Relaxed surfaces of PdTi9O20 (I-4)

Miller indices refer to the conventional cell with roughly a = 8.5 Å, c = 9.5 Å. A slab's termination, or an adsorbate's site, needn't be the most stable one. Unless it was free, the lattice is the bulk crystal's, which may come from another functional.

A (211) slab with NH3 added as an adsorbate (3 H, 1 N, 60 O, 3 Pd and 27 Ti atoms), relaxed in r2SCAN with the first 30 atoms held:
94
Lattice="7.6661 0 0 1.203 12.705 0 0 0 24.1697" pbc="T T F"
O 6.873 4.799 6.086
O 2.066 2.202 6.215
O 3.951 7.346 6.225
O 1.205 9.85 6.226
O 6.051 12.428 6.228
O 6.865 1.948 6.836
O 4.031 4.478 6.838
O 3.212 12.093 6.846
O 1.177 7.004 6.856
O 6.031 9.556 6.861
Ti 0.938 1.056 7.037
Ti 5.825 3.63 6.966
Ti 2.956 6.091 7.04
Ti 7.764 8.682 7.041
Ti 4.979 11.218 7.03
O 4.503 2.148 7.624
O 1.667 4.607 7.619
O 6.415 7.226 7.592
O 3.655 9.755 7.615
O 8.5 12.307 7.614
Ti 5.638 0.604 7.684
Ti 2.827 3.09 7.666
Pd 7.651 5.673 7.723
Ti 4.778 8.201 7.682
Ti 2.011 10.769 7.656
O 6.414 4.289 8.538
O 1.552 1.738 8.565
O 3.571 6.782 8.576
O 8.394 9.363 8.572
O 5.579 11.885 8.563
O 2.219 10.999 9.634
O 5.835 0.853 9.674
O 3.076 3.386 9.692
O 7.93 5.976 9.738
O 5.06 8.457 9.669
Ti 3.883 7.122 10.527
Ti 1.061 9.712 10.506
Ti 5.884 12.202 10.526
O 3.006 0.517 10.569
Ti 1.84 2.109 10.554
O 7.863 3.061 10.609
Ti 6.747 4.65 10.575
O 5.057 5.597 10.624
O 2.221 8.143 10.614
O 7.027 10.678 10.585
O 0.556 0.705 11.138
O 5.462 3.225 11.146
Ti 6.544 1.635 11.209
Ti 3.782 4.171 11.209
O 2.649 5.761 11.191
O 7.474 8.312 11.171
Ti 5.787 9.243 11.182
O 4.644 10.798 11.159
Pd 2.961 11.845 11.245
Ti 0.991 6.784 11.281
O 5.398 0.339 12.076
O 2.612 2.902 12.081
O 7.449 5.406 12.105
O 4.623 7.951 12.071
O 1.737 10.51 12.087
O 6.098 9.639 13.147
O 6.916 1.977 13.166
O 1.244 7.099 13.221
O 3.286 12.235 13.154
O 4.045 4.444 13.262
Ti 5.679 0.648 14.134
Ti 7.8 5.702 14.123
Ti 4.814 8.315 14.054
O 3.185 9.272 14.091
Ti 2.011 10.821 14.114
O 8.028 11.799 14.142
O 4.021 1.601 14.172
Ti 2.917 3.21 14.238
O 1.215 4.162 14.189
O 6.092 6.76 14.161
Ti 2.71 0.188 14.67
Ti 7.567 2.67 14.661
Pd 4.86 5.365 14.734
Ti 6.698 10.34 14.654
O 6.534 4.318 14.828
O 3.626 6.927 14.765
Ti 1.887 7.826 14.818
O 1.637 1.797 14.939
O 8.45 9.467 14.874
O 5.653 11.976 14.898
O 6.477 1.512 15.549
O 5.588 9.177 15.524
O 2.836 11.654 15.522
O 3.67 4.042 15.619
O 0.837 6.571 15.597
H 3.588 8.86 16.782
N 2.632 8.517 16.857
H 2.074 9.275 17.233
H 2.617 7.756 17.525

A (211) slab with NH3 added as an adsorbate (3 H, 1 N, 60 O, 3 Pd and 27 Ti atoms), relaxed in r2SCAN with the first 30 atoms held:
94
Lattice="7.6661 0 0 1.203 12.705 0 0 0 24.1697" pbc="T T F"
O 6.873 4.799 6.086
O 2.066 2.202 6.215
O 3.951 7.346 6.225
O 1.205 9.85 6.226
O 6.051 12.428 6.228
O 6.865 1.948 6.836
O 4.031 4.478 6.838
O 3.212 12.093 6.846
O 1.177 7.004 6.856
O 6.031 9.556 6.861
Ti 0.938 1.056 7.037
Ti 5.825 3.63 6.966
Ti 2.956 6.091 7.04
Ti 7.764 8.682 7.041
Ti 4.979 11.218 7.03
O 4.503 2.148 7.624
O 1.667 4.607 7.619
O 6.415 7.226 7.592
O 3.655 9.755 7.615
O 8.5 12.307 7.614
Ti 5.638 0.604 7.684
Ti 2.827 3.09 7.666
Pd 7.651 5.673 7.723
Ti 4.778 8.201 7.682
Ti 2.011 10.769 7.656
O 6.414 4.289 8.538
O 1.552 1.738 8.565
O 3.571 6.782 8.576
O 8.394 9.363 8.572
O 5.579 11.885 8.563
O 2.224 11 9.635
O 5.832 0.862 9.675
O 3.078 3.375 9.713
O 7.933 5.989 9.711
O 5.071 8.458 9.671
Ti 1.891 2.145 10.536
Ti 6.71 4.6 10.534
Ti 3.907 7.108 10.531
Ti 1.056 9.736 10.515
Ti 5.893 12.221 10.527
O 3.018 0.517 10.563
O 7.864 3.068 10.593
O 5.072 5.611 10.631
O 2.217 8.147 10.584
O 7.031 10.686 10.591
O 0.551 0.69 11.117
Ti 6.591 1.621 11.208
O 5.474 3.238 11.163
O 2.651 5.766 11.174
Ti 1.002 6.805 11.184
O 7.475 8.319 11.19
Ti 5.773 9.249 11.189
O 4.654 10.808 11.167
Pd 2.969 11.852 11.243
Ti 3.781 4.188 11.361
O 5.422 0.35 12.086
O 2.581 2.868 12.098
O 7.466 5.41 12.08
O 4.595 7.983 12.077
O 1.751 10.514 12.095
O 3.301 12.258 13.146
O 6.971 1.986 13.166
O 4.066 4.531 13.228
O 1.307 7.08 13.192
O 6.107 9.646 13.164
Ti 7.71 5.619 13.964
Ti 5.715 0.686 14.127
O 6.077 6.792 14.076
Ti 4.88 8.298 14.097
O 3.168 9.256 14.11
Ti 2.044 10.868 14.139
O 4.083 1.661 14.182
Ti 3.014 3.313 14.244
O 1.253 4.236 14.187
O 8.066 11.816 14.165
Ti 2.751 0.243 14.644
Ti 1.916 7.868 14.649
Ti 7.637 2.67 14.664
Ti 6.725 10.364 14.659
O 6.561 4.339 14.796
O 1.691 1.85 14.919
O 8.491 9.472 14.897
O 5.682 12.007 14.864
Pd 4.897 5.441 14.958
O 3.613 7.004 14.96
O 6.533 1.546 15.549
O 5.653 9.18 15.535
O 2.885 11.717 15.51
O 0.71 6.675 15.612
O 3.694 4.053 15.704
H 7.586 6.706 16.203
N 5.673 6.09 16.68
H 5.06 6.866 16.936
H 5.417 5.335 17.318

A (211) slab with NH3 added as an adsorbate (3 H, 1 N, 60 O, 3 Pd and 27 Ti atoms), relaxed in r2SCAN with the first 30 atoms held:
94
Lattice="7.6661 0 0 1.203 12.705 0 0 0 24.1697" pbc="T T F"
O 6.873 4.799 6.086
O 2.066 2.202 6.215
O 3.951 7.346 6.225
O 1.205 9.85 6.226
O 6.051 12.428 6.228
O 6.865 1.948 6.836
O 4.031 4.478 6.838
O 3.212 12.093 6.846
O 1.177 7.004 6.856
O 6.031 9.556 6.861
Ti 0.938 1.056 7.037
Ti 5.825 3.63 6.966
Ti 2.956 6.091 7.04
Ti 7.764 8.682 7.041
Ti 4.979 11.218 7.03
O 4.503 2.148 7.624
O 1.667 4.607 7.619
O 6.415 7.226 7.592
O 3.655 9.755 7.615
O 8.5 12.307 7.614
Ti 5.638 0.604 7.684
Ti 2.827 3.09 7.666
Pd 7.651 5.673 7.723
Ti 4.778 8.201 7.682
Ti 2.011 10.769 7.656
O 6.414 4.289 8.538
O 1.552 1.738 8.565
O 3.571 6.782 8.576
O 8.394 9.363 8.572
O 5.579 11.885 8.563
O 2.219 11.003 9.637
O 5.833 0.86 9.676
O 3.082 3.384 9.719
O 7.932 5.98 9.706
O 5.066 8.458 9.668
Ti 1.87 2.131 10.546
Ti 3.895 7.113 10.525
Ti 1.062 9.727 10.514
Ti 5.889 12.213 10.528
O 3.01 0.519 10.571
O 7.865 3.059 10.601
Ti 6.723 4.619 10.564
O 5.066 5.607 10.635
O 2.217 8.142 10.581
O 7.032 10.686 10.592
O 0.556 0.697 11.134
Ti 6.572 1.625 11.21
O 5.47 3.234 11.168
O 2.651 5.763 11.181
Ti 0.988 6.79 11.19
O 7.469 8.315 11.164
Ti 5.781 9.248 11.181
O 4.651 10.805 11.161
Pd 2.966 11.846 11.249
Ti 3.781 4.182 11.312
O 5.412 0.341 12.084
O 2.601 2.887 12.101
O 7.471 5.407 12.075
O 4.593 7.984 12.07
O 1.754 10.498 12.099
O 6.942 1.979 13.168
O 1.259 7.105 13.155
O 6.106 9.638 13.158
O 3.302 12.238 13.155
O 4.079 4.523 13.276
Ti 7.75 5.675 14.047
Ti 5.707 0.654 14.136
O 6.052 6.747 14.078
Ti 4.84 8.307 14.061
O 3.2 9.273 14.144
Ti 2.049 10.838 14.149
O 4.061 1.637 14.186
Ti 2.969 3.27 14.231
O 1.223 4.193 14.172
O 8.055 11.797 14.163
Ti 2.74 0.221 14.655
Ti 7.607 2.668 14.658
Ti 1.845 7.809 14.671
Ti 6.721 10.339 14.663
O 1.667 1.829 14.921
O 6.552 4.332 14.854
Pd 4.852 5.394 14.903
O 3.604 6.974 14.886
O 8.486 9.46 14.899
O 5.674 11.983 14.883
O 0.782 6.62 15.54
O 5.662 9.131 15.534
O 2.866 11.708 15.526
O 6.515 1.524 15.553
O 3.647 4.033 15.695
N 5.524 6.122 16.693
H 6.544 6.184 16.658
H 5.142 7.057 16.817
H 5.217 5.499 17.433

A (211) slab (60 O, 3 Pd and 27 Ti atoms), relaxed in r2SCAN with the first 30 atoms held:
90
Lattice="7.6661 0 0 1.203 12.705 0 0 0 24.1697" pbc="T T F"
O 6.873 4.799 6.086
O 2.066 2.202 6.215
O 3.951 7.346 6.225
O 1.205 9.85 6.226
O 6.051 12.428 6.228
O 6.865 1.948 6.836
O 4.031 4.478 6.838
O 3.212 12.093 6.846
O 1.177 7.004 6.856
O 6.031 9.556 6.861
Ti 0.938 1.056 7.037
Ti 5.825 3.63 6.966
Ti 2.956 6.091 7.04
Ti 7.764 8.682 7.041
Ti 4.979 11.218 7.03
O 4.503 2.148 7.624
O 1.667 4.607 7.619
O 6.415 7.226 7.592
O 3.655 9.755 7.615
O 8.5 12.307 7.614
Ti 5.638 0.604 7.684
Ti 2.827 3.09 7.666
Pd 7.651 5.673 7.723
Ti 4.778 8.201 7.682
Ti 2.011 10.769 7.656
O 6.414 4.289 8.538
O 1.552 1.738 8.565
O 3.571 6.782 8.576
O 8.394 9.363 8.572
O 5.579 11.885 8.563
O 2.219 11.006 9.64
O 5.84 0.855 9.675
O 3.081 3.387 9.691
O 7.929 5.974 9.713
O 5.062 8.46 9.675
Ti 3.892 7.133 10.536
Ti 1.063 9.729 10.516
Ti 5.891 12.202 10.527
O 3.009 0.518 10.576
Ti 1.846 2.106 10.554
O 7.868 3.06 10.609
Ti 6.735 4.631 10.579
O 5.06 5.604 10.626
O 2.219 8.144 10.592
O 7.033 10.685 10.597
O 0.563 0.705 11.15
Ti 6.551 1.63 11.215
O 5.465 3.231 11.152
Ti 3.774 4.182 11.208
O 2.647 5.762 11.174
Ti 0.985 6.786 11.207
O 7.47 8.313 11.158
Ti 5.783 9.238 11.201
O 4.652 10.8 11.163
Pd 2.968 11.841 11.257
O 5.407 0.342 12.078
O 2.619 2.911 12.081
O 7.453 5.416 12.088
O 4.61 7.967 12.083
O 1.755 10.494 12.099
O 6.924 1.986 13.17
O 1.253 7.109 13.157
O 6.116 9.639 13.166
O 3.306 12.226 13.165
O 4.039 4.475 13.268
Ti 5.694 0.653 14.142
Ti 7.771 5.687 14.112
Ti 4.85 8.336 14.116
O 4.039 1.62 14.17
Ti 2.918 3.219 14.233
O 1.208 4.172 14.173
O 6.081 6.766 14.157
O 3.214 9.29 14.153
Ti 2.045 10.843 14.157
O 8.056 11.809 14.15
Ti 2.739 0.204 14.673
Ti 7.576 2.674 14.668
Ti 1.873 7.815 14.663
Ti 6.74 10.349 14.667
O 6.526 4.33 14.823
Pd 4.84 5.381 14.759
O 3.616 6.956 14.82
O 1.646 1.811 14.923
O 8.492 9.463 14.887
O 5.674 11.984 14.89
O 0.853 6.602 15.535
O 5.656 9.178 15.541
O 2.852 11.704 15.537
O 6.486 1.521 15.553
O 3.656 4.049 15.62
